Relaxed structures from a DFT study of these cases:
- HfCl4 adsorbed on a full inhibitor layer of CF3COOH (bound by CF3COOH → C2O2F3* + ½ H2; 6.3 per nm²) on bare Ru(0001)
- the reaction [C2F3O2]* + HfCl4 → Cl* + [C2F3O2]HfCl3* at a full inhibitor layer of CF3COOH (bound by CF3COOH → C2O2F3* + ½ H2; 6.3 per nm²) on bare Ru(0001)
- the reaction HfCl4 → HfCl3* + Cl* at a full inhibitor layer of CF3COOH (bound by CF3COOH → C2O2F3* + ½ H2; 6.3 per nm²) on bare Ru(0001)
- HfCl4 adsorbed on a full inhibitor layer of CF3COOH (bound by CF3COOH → C2O2F3* + ½ H2; 6.3 per nm²), less one molecule per cell, on bare Ru(0001)
- the reaction HfCl4 → HfCl3* + Cl* at a full inhibitor layer of CF3COOH (bound by CF3COOH → C2O2F3* + ½ H2; 6.3 per nm²), less one molecule per cell, on bare Ru(0001)
- the reaction [C2F3O2]* + HfCl4 → Cl* + [C2F3O2]HfCl3* at a full inhibitor layer of CF3COOH (bound by CF3COOH → C2O2F3* + ½ H2; 6.3 per nm²), less one molecule per cell, on bare Ru(0001)

They can include metastable forms and reference structures, such as a clean host or a free molecule. Learned potentials proposed many of the starting structures, and made any amorphous part.

A slab (C20Cl4F30HfO20Ru100), relaxed in r2SCAN+rVV10 with the first 50 atoms held:
175
Lattice="13.485 0 0 -6.7425 11.6784 0 0 0 30" pbc="T T F"
Ru 0 1.557 6
Ru 2.697 1.557 6
Ru 5.394 1.557 6
Ru 8.091 1.557 6
Ru 10.788 1.557 6
Ru -1.349 3.893 6
Ru 1.348 3.893 6
Ru 4.045 3.893 6
Ru 6.742 3.893 6
Ru 9.439 3.893 6
Ru -2.697 6.229 6
Ru 0 6.229 6
Ru 2.697 6.229 6
Ru 5.394 6.229 6
Ru 8.091 6.229 6
Ru -4.046 8.564 6
Ru -1.349 8.564 6
Ru 1.348 8.564 6
Ru 4.045 8.564 6
Ru 6.742 8.564 6
Ru -5.394 10.9 6
Ru -2.697 10.9 6
Ru 0 10.9 6
Ru 2.697 10.9 6
Ru 5.394 10.9 6
Ru 1.348 0.779 8.126
Ru 4.045 0.779 8.126
Ru 6.742 0.779 8.126
Ru 9.439 0.779 8.126
Ru 12.136 0.779 8.126
Ru 0 3.114 8.126
Ru 2.697 3.114 8.126
Ru 5.394 3.114 8.126
Ru 8.091 3.114 8.126
Ru 10.788 3.114 8.126
Ru -1.349 5.45 8.126
Ru 1.348 5.45 8.126
Ru 4.045 5.45 8.126
Ru 6.742 5.45 8.126
Ru 9.439 5.45 8.126
Ru -2.697 7.786 8.126
Ru 0 7.786 8.126
Ru 2.697 7.786 8.126
Ru 5.394 7.786 8.126
Ru 8.091 7.786 8.126
Ru -4.046 10.121 8.126
Ru -1.349 10.121 8.126
Ru 1.348 10.121 8.126
Ru 4.045 10.121 8.126
Ru 6.742 10.121 8.126
Ru 9.439 3.895 10.248
Ru 5.394 10.893 10.249
Ru 0.004 1.56 10.252
Ru 2.695 1.555 10.258
Ru 5.398 1.55 10.255
Ru 8.093 1.557 10.267
Ru 10.781 1.559 10.254
Ru -1.344 3.893 10.26
Ru 1.347 3.89 10.262
Ru 4.042 3.896 10.25
Ru 6.75 3.897 10.257
Ru -2.698 6.234 10.257
Ru 0 6.228 10.263
Ru 2.694 6.227 10.258
Ru 5.397 6.22 10.254
Ru 8.086 6.224 10.261
Ru -4.051 8.564 10.258
Ru -1.346 8.556 10.252
Ru 1.349 8.563 10.264
Ru 4.038 8.566 10.254
Ru 6.744 8.571 10.254
Ru -5.395 10.899 10.263
Ru -2.703 10.902 10.251
Ru 0.005 10.91 10.255
Ru 2.696 10.9 10.263
Ru 1.329 0.771 12.296
Ru 4.053 0.782 12.296
Ru 6.746 0.801 12.321
Ru 9.471 0.762 12.314
Ru 12.133 0.808 12.253
Ru -0.006 3.111 12.32
Ru 2.732 3.09 12.302
Ru 5.399 3.134 12.255
Ru 8.099 3.107 12.306
Ru 10.803 3.085 12.266
Ru 1.334 5.43 12.297
Ru 9.46 5.436 12.295
Ru -1.38 5.455 12.304
Ru 4.048 5.457 12.296
Ru 6.741 5.459 12.322
Ru -2.702 7.809 12.291
Ru 0.003 7.801 12.315
Ru 2.719 7.761 12.308
Ru 5.395 7.805 12.254
Ru 8.065 7.778 12.294
Ru -4.023 10.103 12.304
Ru -1.345 10.143 12.251
Ru 1.326 10.113 12.298
Ru 4.049 10.128 12.3
Ru 6.739 10.138 12.319
O 1.236 5.248 14.341
O 1.196 0.634 14.36
O 9.713 0.597 14.404
O 4.057 0.946 14.362
O 6.852 1.033 14.408
O 2.982 2.919 14.381
O 8.026 2.954 14.373
O 0.163 3.266 14.397
O 9.647 5.299 14.368
O -1.596 5.383 14.389
O 4.049 5.632 14.359
O 6.834 5.665 14.418
O 2.93 7.582 14.39
O 7.905 7.644 14.361
O -2.727 7.985 14.356
O 0.094 8.004 14.406
O -3.811 9.95 14.39
O 1.161 9.985 14.36
O 4.035 10.295 14.366
O 6.84 10.35 14.414
C 3.607 1.971 14.921
C 7.496 1.967 14.942
C 0.737 4.249 14.917
C -2.717 5.227 14.927
C 3.576 6.644 14.924
C 7.429 6.632 14.94
C -3.174 9.009 14.922
C 0.689 8.97 14.934
C -6.032 11.307 14.938
C 3.597 11.321 14.933
C 3.98 2.172 16.413
C 0.924 4.282 16.447
C -2.697 4.784 16.412
C 3.97 6.84 16.412
C -2.744 9.201 16.4
C 4.006 11.507 16.418
F 11.345 1.025 16.508
C 7.704 1.926 16.475
F 4.592 3.358 16.5
F -1.921 3.691 16.488
C 7.661 6.644 16.47
F 4.579 8.031 16.486
C 0.943 8.953 16.459
F -2.124 10.383 16.464
C -5.783 11.296 16.465
F 2.251 9.165 16.644
F 8.998 2.093 16.735
F 2.22 4.496 16.703
F 8.97 6.867 16.682
F -1.887 8.248 16.747
F -4.479 11.51 16.667
F 4.819 1.228 16.816
F 9.584 4.454 16.839
F 4.826 5.9 16.788
F 4.877 10.568 16.769
F 7.312 0.772 16.989
F 0.549 3.155 17.027
F 0.244 5.294 16.978
F 7.316 5.51 17.046
F 7.001 7.644 17.043
F 0.608 7.799 17.005
F 7.367 10.142 17.013
F 0.297 0.599 17.07
F 7.041 2.918 17.069
F 0.289 9.932 17.076
F 2.936 2.173 17.23
F -2.205 5.721 17.211
F 2.951 6.834 17.257
F -3.742 9.194 17.271
F 2.996 11.469 17.275
Cl 5.31 7.399 19.832
Cl 2.113 9.374 19.913
Cl 5.432 11.171 19.955
Hf 4.291 9.295 20.65
Cl 4.302 9.219 22.948

A slab (C20Cl4F30HfO20Ru100), relaxed in r2SCAN+rVV10 with the first 50 atoms held:
175
Lattice="13.485 0 0 -6.7425 11.6784 0 0 0 30" pbc="T T F"
Ru 0 1.557 6
Ru 2.697 1.557 6
Ru 5.394 1.557 6
Ru 8.091 1.557 6
Ru 10.788 1.557 6
Ru -1.349 3.893 6
Ru 1.348 3.893 6
Ru 4.045 3.893 6
Ru 6.742 3.893 6
Ru 9.439 3.893 6
Ru -2.697 6.229 6
Ru 0 6.229 6
Ru 2.697 6.229 6
Ru 5.394 6.229 6
Ru 8.091 6.229 6
Ru -4.046 8.564 6
Ru -1.349 8.564 6
Ru 1.348 8.564 6
Ru 4.045 8.564 6
Ru 6.742 8.564 6
Ru -5.394 10.9 6
Ru -2.697 10.9 6
Ru 0 10.9 6
Ru 2.697 10.9 6
Ru 5.394 10.9 6
Ru 1.348 0.779 8.126
Ru 4.045 0.779 8.126
Ru 6.742 0.779 8.126
Ru 9.439 0.779 8.126
Ru 12.136 0.779 8.126
Ru 0 3.114 8.126
Ru 2.697 3.114 8.126
Ru 5.394 3.114 8.126
Ru 8.091 3.114 8.126
Ru 10.788 3.114 8.126
Ru -1.349 5.45 8.126
Ru 1.348 5.45 8.126
Ru 4.045 5.45 8.126
Ru 6.742 5.45 8.126
Ru 9.439 5.45 8.126
Ru -2.697 7.786 8.126
Ru 0 7.786 8.126
Ru 2.697 7.786 8.126
Ru 5.394 7.786 8.126
Ru 8.091 7.786 8.126
Ru -4.046 10.121 8.126
Ru -1.349 10.121 8.126
Ru 1.348 10.121 8.126
Ru 4.045 10.121 8.126
Ru 6.742 10.121 8.126
Ru 4.042 3.896 10.25
Ru 9.439 3.896 10.249
Ru 5.394 10.893 10.25
Ru 0.003 1.56 10.252
Ru 2.695 1.555 10.257
Ru 5.398 1.55 10.255
Ru 8.093 1.557 10.266
Ru 10.782 1.56 10.255
Ru -1.344 3.893 10.261
Ru 1.347 3.891 10.261
Ru 6.75 3.897 10.256
Ru -2.698 6.234 10.258
Ru 0 6.229 10.262
Ru 2.695 6.227 10.256
Ru 5.396 6.22 10.254
Ru 8.086 6.224 10.26
Ru -4.05 8.565 10.258
Ru -1.346 8.557 10.253
Ru 1.348 8.564 10.264
Ru 4.038 8.566 10.254
Ru 6.743 8.571 10.253
Ru -5.395 10.899 10.263
Ru -2.702 10.902 10.251
Ru 0.005 10.91 10.256
Ru 2.696 10.9 10.263
Ru 1.329 0.772 12.296
Ru 4.053 0.783 12.296
Ru 6.746 0.801 12.321
Ru 9.47 0.762 12.314
Ru 12.133 0.81 12.254
Ru -0.007 3.111 12.32
Ru 2.732 3.091 12.301
Ru 5.399 3.135 12.255
Ru 8.099 3.108 12.306
Ru 10.802 3.085 12.268
Ru 1.334 5.431 12.295
Ru 9.46 5.437 12.296
Ru -1.38 5.456 12.304
Ru 4.047 5.457 12.294
Ru 6.741 5.46 12.319
Ru -2.702 7.809 12.291
Ru 0.003 7.802 12.316
Ru 2.718 7.762 12.305
Ru 5.395 7.806 12.254
Ru 8.066 7.78 12.292
Ru -4.023 10.104 12.304
Ru -1.345 10.144 12.253
Ru 1.327 10.114 12.3
Ru 4.049 10.127 12.301
Ru 6.739 10.138 12.318
O 1.234 5.25 14.34
O 1.194 0.635 14.359
O 9.713 0.596 14.404
O 4.055 0.946 14.362
O 6.85 1.034 14.407
O 2.978 2.919 14.38
O 8.021 2.957 14.373
O 0.163 3.268 14.397
O 9.646 5.299 14.371
O -1.597 5.385 14.389
O 4.044 5.631 14.355
O 6.828 5.67 14.413
O 2.924 7.581 14.386
O 7.899 7.65 14.359
O -2.729 7.987 14.357
O 0.094 8.007 14.409
O -3.813 9.953 14.391
O 1.169 9.984 14.364
O 4.038 10.296 14.369
O 6.839 10.35 14.413
C 3.605 1.972 14.92
C 7.492 1.969 14.941
C 0.737 4.25 14.917
C -2.718 5.229 14.929
C 3.573 6.644 14.918
C 7.424 6.637 14.935
C -3.177 9.011 14.923
C 0.693 8.97 14.937
C -6.034 11.307 14.937
C 3.598 11.321 14.935
C 3.984 2.179 16.409
C 0.928 4.285 16.447
C -2.694 4.787 16.415
C 3.978 6.854 16.398
C -2.754 9.201 16.403
C 4.003 11.514 16.421
F 11.336 1.036 16.506
C 7.699 1.928 16.475
F 4.596 3.366 16.484
F -1.913 3.698 16.49
C 7.664 6.636 16.461
F 4.585 8.046 16.452
C 0.937 8.951 16.465
F -2.139 10.385 16.476
C -5.788 11.295 16.464
F 8.992 2.099 16.735
F 2.223 4.506 16.701
F 8.97 6.86 16.67
F 2.241 9.169 16.67
F -4.486 11.513 16.672
F 4.825 1.238 16.813
F 9.59 4.453 16.846
F 4.843 5.919 16.777
F -1.895 8.25 16.752
F 4.875 10.584 16.786
F 7.31 0.772 16.987
F 0.559 3.155 17.026
F 0.243 5.293 16.979
F 7.32 5.491 17.023
F 0.603 7.793 17.004
F 7.363 10.139 17.009
F 0.287 0.595 17.069
F 7.034 2.917 17.071
F 7.001 7.624 17.058
F 0.272 9.925 17.078
F 2.945 2.183 17.231
F -2.204 5.727 17.212
F 2.967 6.847 17.251
F -3.756 9.186 17.268
F 2.987 11.479 17.27
Cl 5.353 4.321 19.658
Cl 5.083 8.082 19.741
Cl 8.471 6.437 20.014
Hf 6.235 6.255 20.541
Cl 6.018 6.188 22.828

A slab (C20F30O20Ru100), relaxed in r2SCAN+rVV10 with the first 50 atoms held:
170
Lattice="13.485 0 0 -6.7425 11.6784 0 0 0 25" pbc="T T F"
Ru 0 1.557 6
Ru 2.697 1.557 6
Ru 5.394 1.557 6
Ru 8.091 1.557 6
Ru 10.788 1.557 6
Ru -1.349 3.893 6
Ru 1.348 3.893 6
Ru 4.045 3.893 6
Ru 6.742 3.893 6
Ru 9.439 3.893 6
Ru -2.697 6.229 6
Ru 0 6.229 6
Ru 2.697 6.229 6
Ru 5.394 6.229 6
Ru 8.091 6.229 6
Ru -4.046 8.564 6
Ru -1.349 8.564 6
Ru 1.348 8.564 6
Ru 4.045 8.564 6
Ru 6.742 8.564 6
Ru -5.394 10.9 6
Ru -2.697 10.9 6
Ru 0 10.9 6
Ru 2.697 10.9 6
Ru 5.394 10.9 6
Ru 1.348 0.779 8.126
Ru 4.045 0.779 8.126
Ru 6.742 0.779 8.126
Ru 9.439 0.779 8.126
Ru 12.136 0.779 8.126
Ru 0 3.114 8.126
Ru 2.697 3.114 8.126
Ru 5.394 3.114 8.126
Ru 8.091 3.114 8.126
Ru 10.788 3.114 8.126
Ru -1.349 5.45 8.126
Ru 1.348 5.45 8.126
Ru 4.045 5.45 8.126
Ru 6.742 5.45 8.126
Ru 9.439 5.45 8.126
Ru -2.697 7.786 8.126
Ru 0 7.786 8.126
Ru 2.697 7.786 8.126
Ru 5.394 7.786 8.126
Ru 8.091 7.786 8.126
Ru -4.046 10.121 8.126
Ru -1.349 10.121 8.126
Ru 1.348 10.121 8.126
Ru 4.045 10.121 8.126
Ru 6.742 10.121 8.126
Ru 9.439 3.895 10.248
Ru 5.394 10.893 10.249
Ru 0.003 1.56 10.252
Ru 2.696 1.555 10.257
Ru 5.398 1.55 10.255
Ru 8.093 1.557 10.266
Ru 10.782 1.56 10.255
Ru -1.344 3.893 10.26
Ru 1.347 3.891 10.261
Ru 4.042 3.896 10.25
Ru 6.75 3.897 10.257
Ru -2.698 6.234 10.257
Ru 0 6.229 10.262
Ru 2.695 6.227 10.257
Ru 5.396 6.22 10.255
Ru 8.086 6.225 10.261
Ru -4.051 8.564 10.258
Ru -1.346 8.557 10.253
Ru 1.349 8.563 10.264
Ru 4.038 8.566 10.254
Ru 6.744 8.57 10.253
Ru -5.395 10.899 10.262
Ru -2.702 10.902 10.251
Ru 0.005 10.909 10.256
Ru 2.696 10.9 10.262
Ru 1.329 0.772 12.295
Ru 4.053 0.783 12.296
Ru 6.746 0.801 12.321
Ru 9.47 0.762 12.313
Ru 12.133 0.81 12.253
Ru -0.007 3.111 12.319
Ru 2.732 3.091 12.301
Ru 5.399 3.134 12.255
Ru 8.099 3.108 12.305
Ru 10.802 3.085 12.268
Ru 1.334 5.431 12.296
Ru 9.459 5.438 12.295
Ru -1.38 5.456 12.303
Ru 4.048 5.457 12.296
Ru 6.741 5.459 12.322
Ru -2.703 7.809 12.291
Ru 0.003 7.802 12.316
Ru 2.718 7.762 12.307
Ru 5.395 7.806 12.255
Ru 8.065 7.779 12.295
Ru -4.024 10.104 12.303
Ru -1.346 10.144 12.253
Ru 1.327 10.114 12.3
Ru 4.049 10.128 12.301
Ru 6.739 10.138 12.317
O 1.233 5.248 14.341
O 1.192 0.636 14.358
O 9.711 0.596 14.403
O 4.054 0.946 14.363
O 6.848 1.034 14.406
O 2.978 2.919 14.381
O 8.022 2.955 14.372
O 0.159 3.267 14.395
O 9.645 5.301 14.369
O -1.598 5.386 14.388
O 4.045 5.632 14.359
O 6.828 5.667 14.417
O 2.929 7.583 14.39
O 7.898 7.646 14.364
O -2.732 7.987 14.356
O 0.094 8.007 14.409
O -3.817 9.951 14.389
O 1.168 9.984 14.365
O 4.037 10.297 14.368
O 6.836 10.351 14.41
C 3.603 1.971 14.921
C 7.491 1.968 14.94
C 0.734 4.248 14.916
C -2.719 5.23 14.926
C 3.574 6.645 14.923
C 7.421 6.634 14.941
C -3.18 9.01 14.922
C 0.691 8.97 14.938
C -6.037 11.308 14.934
C 3.597 11.322 14.934
C 3.973 2.171 16.413
C 0.92 4.28 16.446
C -2.698 4.788 16.411
C 3.964 6.842 16.41
C -2.754 9.201 16.4
C 4 11.515 16.419
F 11.334 1.036 16.506
C 7.694 1.929 16.474
F 4.582 3.358 16.503
F -1.92 3.697 16.487
C 7.651 6.638 16.472
F 4.568 8.034 16.488
C 0.932 8.952 16.466
F -2.137 10.384 16.468
C -5.79 11.293 16.461
F 8.986 2.102 16.739
F 2.216 4.492 16.703
F 8.958 6.866 16.687
F -1.897 8.249 16.749
F 2.236 9.166 16.673
F -4.487 11.508 16.668
F 4.814 1.229 16.817
F 9.584 4.457 16.84
F 4.821 5.904 16.793
F 4.872 10.584 16.784
F 7.305 0.772 16.986
F 0.544 3.152 17.024
F 0.241 5.292 16.978
F 7.313 5.496 17.036
F 0.593 7.796 17.005
F 7.36 10.136 17.003
F 0.287 0.592 17.069
F 7.024 2.917 17.066
F 6.984 7.627 17.058
F 0.269 9.929 17.077
F 2.928 2.168 17.228
F -2.207 5.726 17.209
F 2.94 6.831 17.25
F -3.754 9.191 17.269
F 2.984 11.479 17.267

A slab (C20Cl4F30HfO20Ru100), relaxed in r2SCAN+rVV10 with the first 50 atoms held:
175
Lattice="13.485 0 0 -6.7425 11.6784 0 0 0 30" pbc="T T F"
Ru 0 1.557 6
Ru 2.697 1.557 6
Ru 5.394 1.557 6
Ru 8.091 1.557 6
Ru 10.788 1.557 6
Ru -1.349 3.893 6
Ru 1.348 3.893 6
Ru 4.045 3.893 6
Ru 6.742 3.893 6
Ru 9.439 3.893 6
Ru -2.697 6.229 6
Ru 0 6.229 6
Ru 2.697 6.229 6
Ru 5.394 6.229 6
Ru 8.091 6.229 6
Ru -4.046 8.564 6
Ru -1.349 8.564 6
Ru 1.348 8.564 6
Ru 4.045 8.564 6
Ru 6.742 8.564 6
Ru -5.394 10.9 6
Ru -2.697 10.9 6
Ru 0 10.9 6
Ru 2.697 10.9 6
Ru 5.394 10.9 6
Ru 1.348 0.779 8.126
Ru 4.045 0.779 8.126
Ru 6.742 0.779 8.126
Ru 9.439 0.779 8.126
Ru 12.136 0.779 8.126
Ru 0 3.114 8.126
Ru 2.697 3.114 8.126
Ru 5.394 3.114 8.126
Ru 8.091 3.114 8.126
Ru 10.788 3.114 8.126
Ru -1.349 5.45 8.126
Ru 1.348 5.45 8.126
Ru 4.045 5.45 8.126
Ru 6.742 5.45 8.126
Ru 9.439 5.45 8.126
Ru -2.697 7.786 8.126
Ru 0 7.786 8.126
Ru 2.697 7.786 8.126
Ru 5.394 7.786 8.126
Ru 8.091 7.786 8.126
Ru -4.046 10.121 8.126
Ru -1.349 10.121 8.126
Ru 1.348 10.121 8.126
Ru 4.045 10.121 8.126
Ru 6.742 10.121 8.126
Ru 10.775 1.551 10.237
Ru 6.748 3.894 10.249
Ru 9.437 3.899 10.247
Ru -2.7 10.901 10.247
Ru 0.007 1.56 10.254
Ru 2.695 1.558 10.259
Ru 5.393 1.552 10.251
Ru 8.085 1.557 10.257
Ru -1.344 3.895 10.262
Ru 1.357 3.898 10.266
Ru 4.047 3.903 10.255
Ru -2.69 6.234 10.267
Ru -0.003 6.221 10.27
Ru 2.7 6.232 10.262
Ru 5.394 6.223 10.253
Ru 8.09 6.228 10.254
Ru -4.046 8.562 10.262
Ru -1.349 8.557 10.253
Ru 1.347 8.559 10.261
Ru 4.043 8.57 10.252
Ru 6.749 8.569 10.254
Ru -5.394 10.901 10.263
Ru 0.003 10.907 10.258
Ru 2.693 10.89 10.26
Ru 5.398 10.889 10.257
Ru -1.35 10.142 12.25
Ru 9.413 0.737 12.285
Ru 1.335 0.763 12.309
Ru 4.045 0.779 12.293
Ru 6.721 0.806 12.317
Ru 12.107 0.817 12.265
Ru 0.056 3.137 12.306
Ru 2.749 3.109 12.299
Ru 5.399 3.138 12.251
Ru 8.097 3.106 12.295
Ru 10.798 3.058 12.269
Ru -1.382 5.438 12.338
Ru 9.456 5.442 12.279
Ru 1.351 5.452 12.306
Ru 4.061 5.477 12.321
Ru 6.745 5.455 12.299
Ru -2.695 7.812 12.312
Ru -0.006 7.782 12.299
Ru 2.725 7.789 12.299
Ru 5.398 7.811 12.251
Ru 8.072 7.767 12.3
Ru -4.023 10.112 12.294
Ru 1.313 10.088 12.306
Ru 4.054 10.132 12.316
Ru 6.744 10.133 12.313
Cl 11.561 2.02 14.289
O 9.555 5.313 14.333
O 9.312 0.44 14.364
O 1.174 0.599 14.401
O 3.978 0.896 14.375
O 6.68 1.146 14.436
O 3.084 2.964 14.371
O 8.004 2.982 14.398
O 0.413 3.331 14.395
O 1.259 5.402 14.392
O 6.781 5.632 14.38
O 4.025 5.736 14.426
O 7.875 7.6 14.395
O 2.917 7.696 14.373
O -0.019 7.928 14.383
O -2.796 8.006 14.417
O 1.062 9.901 14.405
O -3.87 9.984 14.367
O 3.96 10.337 14.433
O 6.763 10.342 14.393
O -1.695 5.231 14.517
C 3.511 1.918 14.92
C 7.302 2.101 14.941
C 0.754 4.392 14.943
C 3.429 6.703 14.947
C 7.244 6.655 14.93
C -3.393 8.975 14.937
C 0.434 8.95 14.935
C 3.236 11.223 14.924
C -6.213 11.345 14.94
C -2.857 5.156 14.954
C 10.337 4.8 16.449
C 6.85 6.87 16.413
C 0.074 9.162 16.424
C 3.448 1.94 16.457
C 7.142 2.304 16.463
C 0.457 4.515 16.46
C 3.243 6.723 16.483
F 6.242 8.056 16.475
C -3.629 8.956 16.46
F -0.527 10.359 16.523
C 3.09 11.252 16.452
C -6.487 11.525 16.455
F -0.316 1.045 16.636
F 10.668 3.423 16.718
F 9.048 4.856 16.683
F -0.141 5.676 16.71
F 1.945 6.895 16.741
F -4.928 9.147 16.685
F 2.189 2.112 16.848
F -0.363 3.535 16.843
F 6.685 3.49 16.764
F 6.006 5.925 16.805
F 1.848 11.485 16.804
F 4.168 2.97 16.926
F -0.758 8.227 16.86
F 6.155 10.6 16.91
F 10.563 0.743 16.952
F 3.914 0.821 16.994
F 8.471 2.287 17.036
F -3.274 7.792 16.994
F 3.88 7.754 17.043
F 6.484 1.371 17.088
F 3.648 5.608 17.061
F -2.966 9.927 17.081
F 3.584 10.249 17.1
F 1.54 4.44 17.223
F 1.137 9.175 17.231
F -5.386 11.489 17.196
F -2.493 5.477 17.349
F 7.855 6.873 17.284
Hf 10.068 2.196 18.626
Cl 12.191 2.123 19.456
Cl 9.184 4.041 19.66
Cl 9.023 0.513 19.777

A slab (C20Cl4F30HfO20Ru100), relaxed in r2SCAN+rVV10 with the first 50 atoms held:
175
Lattice="13.485 0 0 -6.7425 11.6784 0 0 0 30" pbc="T T F"
Ru 0 1.557 6
Ru 2.697 1.557 6
Ru 5.394 1.557 6
Ru 8.091 1.557 6
Ru 10.788 1.557 6
Ru -1.349 3.893 6
Ru 1.348 3.893 6
Ru 4.045 3.893 6
Ru 6.742 3.893 6
Ru 9.439 3.893 6
Ru -2.697 6.229 6
Ru 0 6.229 6
Ru 2.697 6.229 6
Ru 5.394 6.229 6
Ru 8.091 6.229 6
Ru -4.046 8.564 6
Ru -1.349 8.564 6
Ru 1.348 8.564 6
Ru 4.045 8.564 6
Ru 6.742 8.564 6
Ru -5.394 10.9 6
Ru -2.697 10.9 6
Ru 0 10.9 6
Ru 2.697 10.9 6
Ru 5.394 10.9 6
Ru 1.348 0.779 8.126
Ru 4.045 0.779 8.126
Ru 6.742 0.779 8.126
Ru 9.439 0.779 8.126
Ru 12.136 0.779 8.126
Ru 0 3.114 8.126
Ru 2.697 3.114 8.126
Ru 5.394 3.114 8.126
Ru 8.091 3.114 8.126
Ru 10.788 3.114 8.126
Ru -1.349 5.45 8.126
Ru 1.348 5.45 8.126
Ru 4.045 5.45 8.126
Ru 6.742 5.45 8.126
Ru 9.439 5.45 8.126
Ru -2.697 7.786 8.126
Ru 0 7.786 8.126
Ru 2.697 7.786 8.126
Ru 5.394 7.786 8.126
Ru 8.091 7.786 8.126
Ru -4.046 10.121 8.126
Ru -1.349 10.121 8.126
Ru 1.348 10.121 8.126
Ru 4.045 10.121 8.126
Ru 6.742 10.121 8.126
Ru 0.019 1.554 10.234
Ru 10.774 1.55 10.234
Ru -1.35 3.903 10.239
Ru 4.04 8.562 10.249
Ru 6.749 8.566 10.25
Ru 5.398 10.884 10.246
Ru 2.706 1.561 10.264
Ru 5.401 1.554 10.279
Ru 8.09 1.555 10.273
Ru 1.351 3.9 10.252
Ru 4.048 3.888 10.267
Ru 6.74 3.892 10.269
Ru 9.428 3.896 10.254
Ru -2.696 6.233 10.26
Ru -0.005 6.236 10.254
Ru 2.696 6.231 10.257
Ru 5.398 6.218 10.253
Ru 8.089 6.224 10.263
Ru -4.049 8.562 10.26
Ru -1.348 8.563 10.252
Ru 1.351 8.565 10.265
Ru -5.392 10.901 10.26
Ru -2.702 10.907 10.254
Ru 0.006 10.907 10.263
Ru 2.694 10.895 10.263
Ru 12.146 0.803 12.23
Ru -0.029 3.097 12.248
Ru 10.801 3.081 12.249
Ru 5.402 7.805 12.246
Ru 9.464 0.749 12.308
Ru 1.354 0.766 12.303
Ru 4.059 0.788 12.314
Ru 6.768 0.78 12.339
Ru 2.642 3.148 12.314
Ru 5.365 3.108 12.322
Ru 8.096 3.103 12.314
Ru 9.468 5.439 12.293
Ru -1.359 5.454 12.305
Ru 1.33 5.455 12.283
Ru 4.053 5.468 12.292
Ru 6.748 5.459 12.316
Ru -2.699 7.81 12.3
Ru -0.001 7.805 12.305
Ru 2.726 7.774 12.302
Ru 8.07 7.77 12.299
Ru -4.025 10.105 12.298
Ru -1.349 10.147 12.255
Ru 1.332 10.104 12.314
Ru 4.062 10.117 12.296
Ru 6.749 10.131 12.302
Cl 12.158 2.292 14.179
O 1.246 0.584 14.386
O 9.702 0.564 14.428
O 4.071 0.988 14.384
O 8.107 2.922 14.413
O 5.106 2.993 14.404
O 2.245 3.321 14.422
O -1.536 5.319 14.428
O 1.246 5.33 14.351
O 9.694 5.3 14.366
O 6.849 5.628 14.418
O 4.075 5.676 14.366
O 7.901 7.622 14.38
O 2.994 7.651 14.398
O -2.734 8.003 14.394
O 0.072 7.969 14.391
O 1.196 9.922 14.412
O -3.836 9.964 14.385
O 4.1 10.291 14.39
O 6.847 10.316 14.378
O 6.977 0.96 14.471
C 4.48 2.039 14.927
C 1.61 4.278 14.923
C -2.672 5.202 14.92
C 7.407 6.613 14.943
C 3.604 6.691 14.925
C 0.664 8.917 14.947
C -3.22 9.022 14.936
C -6.038 11.271 14.925
C 3.584 11.284 14.933
C 7.568 1.941 14.968
C 4.158 2.154 16.434
C 1.102 4.136 16.388
C -2.787 4.861 16.423
C -2.92 9.228 16.439
C 7.609 2.003 16.517
F 0.469 2.961 16.495
C 7.525 6.663 16.482
C 3.815 6.773 16.452
C 0.777 8.872 16.487
C -6.005 11.252 16.468
C 3.712 11.339 16.462
F 2.87 1.948 16.644
F -2.326 10.419 16.57
F 11.338 3.613 16.727
F 0.233 5.102 16.675
F 11.037 0.951 16.821
F 9.45 4.63 16.758
F 8.799 6.934 16.808
F 4.3 7.969 16.78
F 2.062 8.995 16.834
F -0.064 0.548 16.939
F 8.982 2.21 16.921
F 4.482 3.35 16.909
F 4.664 5.847 16.87
F -2.097 8.284 16.885
F -4.794 11.481 16.939
F 6.98 3.042 16.997
F 6.776 7.644 16.977
F 0.32 7.741 16.996
F 0.125 9.901 17.041
F 7.039 10.1 16.955
F 4.495 10.458 16.995
F 7.237 0.914 17.124
F 4.826 1.228 17.137
F 7.172 5.53 17.07
F 2.658 6.591 17.093
F 2.544 11.346 17.05
F -2.241 5.734 17.227
F -3.999 9.217 17.21
F 2.06 4.175 17.307
Hf 10.585 2.311 18.58
Cl -0.768 2.568 19.347
Cl 9.466 3.992 19.659
Cl 9.891 0.524 19.828
